Relaxed structures: P63/m LaBr3(10-11) on Fd-3m Ge(100)

1 cell of LaBr3(10-11) on 4 of Ge(100), with [1-210] along [011]; the film is strained by +0.4% and −3.0% in the plane and +1.1% along its normal. The learned potential PET-MAD placed the film on the substrate, for up to three pairs of terminations. DFT then relaxed up to 6 Å on each side of the interface, with the rest of the substrate held and the rest of the film rigid, and the same atoms of each slab alone.

The strained slab of P63/m LaBr3(10-11) alone (30 Br and 10 La atoms), relaxed in r2SCAN+rVV10:
40
Lattice="-8.0016 0 0 -4.0008 -8.0016 0 0 0 32" pbc="T T F"
Br -2.897 -4.429 6.702
Br -0.57 -0.012 6.778
Br -6.184 -3.12 7.474
La -9.033 -2.709 8.191
La -5.026 -5.703 8.674
Br -8.176 -5.624 8.879
Br -2.34 -0.429 9.719
Br -3.195 -3.75 10.181
Br -10.96 -7.297 10.383
Br -7.734 -2.652 10.936
Br -5.894 -5.483 11.696
La -9.05 -5.287 11.847
La -1.045 -0.32 12.509
Br -4.194 -0.075 12.698
Br -2.295 -2.917 13.468
Br -3.16 -6.263 13.903
Br -6.939 -1.74 14.281
Br -7.806 -5.086 14.715
Br -5.902 -7.925 15.489
La -9.055 -7.682 15.676
La -9.046 -2.716 16.329
Br -4.194 -2.472 16.518
Br -10.296 -5.314 17.288
Br -7.161 -0.657 17.723
Br -6.939 -4.137 18.101
Br -7.806 -7.482 18.535
Br -1.902 -2.32 19.309
La -5.054 -2.077 19.496
La -9.049 -5.114 20.144
Br -4.2 -4.91 20.308
Br -10.369 -7.746 21.065
Br -7.13 -3.113 21.623
Br -6.911 -6.65 21.832
Br -3.765 -1.991 22.294
Br -9.919 -4.795 23.12
La -5.062 -4.722 23.331
La -9.076 -7.715 23.808
Br -3.903 -7.27 24.608
Br -7.195 -5.992 25.322
Br -5.482 -2.427 25.258
